Relaxed crystal structures

Sr2AlWO6 (I4/mmm), relaxed in r2SCAN+U:
{"group": "I4/mmm", "cell": {"a": 5.54, "c": 7.626}, "sites": [["Sr", "4d", 0, 0.5, 0.25], ["Al", "2a", 0, 0, 0], ["W", "2b", 0, 0, 0.5], ["O", "4e", 0, 0, 0.2503], ["O", "8h", 0.2437, 0.2437, 0]]}

Sr2CuWO6 (I4/m), relaxed in r2SCAN+U:
{"group": "I4/m", "cell": {"a": 5.391, "c": 8.556}, "sites": [["Sr", "4d", 0, 0.5, 0.25], ["Cu", "2a", 0, 0, 0], ["W", "2b", 0, 0, 0.5], ["O", "4e", 0, 0, 0.2756], ["O", "8h", 0.3006, 0.2057, 0]]}

K2WTcO6 (Fm-3m), relaxed in r2SCAN+U:
{"group": "Fm-3m", "cell": {"a": 7.852}, "sites": [["K", "8c", 0.25, 0.25, 0.25], ["Tc", "4a", 0, 0, 0], ["W", "4b", 0.5, 0.5, 0.5], ["O", "24e", 0.2548, 0, 0]]}

Rb2WTcO6 (Fm-3m), relaxed in r2SCAN+U:
{"group": "Fm-3m", "cell": {"a": 7.953}, "sites": [["Rb", "8c", 0.25, 0.25, 0.25], ["Tc", "4a", 0, 0, 0], ["W", "4b", 0.5, 0.5, 0.5], ["O", "24e", 0.2559, 0, 0]]}

Ag2WTcO6 (P21/c), relaxed in r2SCAN+U:
{"group": "P2_1/n", "cell": {"a": 5.463, "b": 5.481, "c": 7.765, "beta": 90.03}, "sites": [["Ag", "4e", 1, 0.0063, 0.2504], ["Tc", "2c", 0.5, 0, 0.5], ["W", "2b", 0.5, 0, 0], ["O", "4e", 0.0391, 0.4933, 0.2542], ["O", "4e", 0.7078, 0.2823, 0.0197], ["O", "4e", 0.2175, 0.2083, 0.9805]]}

K2WReO6 (Fm-3m), relaxed in r2SCAN+U:
{"group": "Fm-3m", "cell": {"a": 7.835}, "sites": [["K", "8c", 0.25, 0.25, 0.25], ["Re", "4a", 0, 0, 0], ["W", "4b", 0.5, 0.5, 0.5], ["O", "24e", 0.2525, 0, 0]]}

Sr2CrWO6 (C2/m), relaxed in r2SCAN+U:
{"group": "C2/m", "cell": {"a": 9.534, "b": 5.601, "c": 5.62, "beta": 126.04}, "sites": [["Sr", "4i", 0.2502, 0, 0.7472], ["Cr", "2a", 0, 0, 0], ["W", "2d", 0, 0.5, 0.5], ["O", "4i", 0.2545, 0, 0.2151], ["O", "8j", 0.0208, 0.2488, 0.269]]}

Na2WTcO6 (P-1), relaxed in r2SCAN+U:
{"group": "P-1", "cell": {"a": 10.306, "b": 5.255, "c": 6.136, "alpha": 115.87, "beta": 88.97, "gamma": 121.07}, "sites": [["Na", "2i", 0.9129, 0.6904, 0.0521], ["Na", "2i", 0.4422, 0.7322, 0.085], ["Tc", "2i", 0.8544, 0.3475, 0.4835], ["W", "2i", 0.3169, 0.3033, 0.468], ["O", "2i", 0.0312, 0.5108, 0.74], ["O", "2i", 0.5365, 0.5383, 0.7077], ["O", "2i", 0.8567, 0.7876, 0.7133], ["O", "2i", 0.3389, 0.7223, 0.6979], ["O", "2i", 0.7192, 0.1347, 0.6917], ["O", "2i", 0.2283, 0.1468, 0.7069]]}

Na2WTcO6 (P-1), relaxed in r2SCAN+U:
{"group": "P-1", "cell": {"a": 5.412, "b": 5.413, "c": 5.42, "alpha": 119.95, "beta": 119.48, "gamma": 90.41}, "sites": [["Na", "2i", 0.2485, 0.7597, 0.5076], ["W", "1a", 0, 0, 0], ["Tc", "1e", 0.5, 0.5, 0], ["O", "2i", 0.2117, 0.2119, 0.492], ["O", "2i", 0.2367, 0.319, 0.0655], ["O", "2i", 0.2885, 0.7977, 0.0017]]}
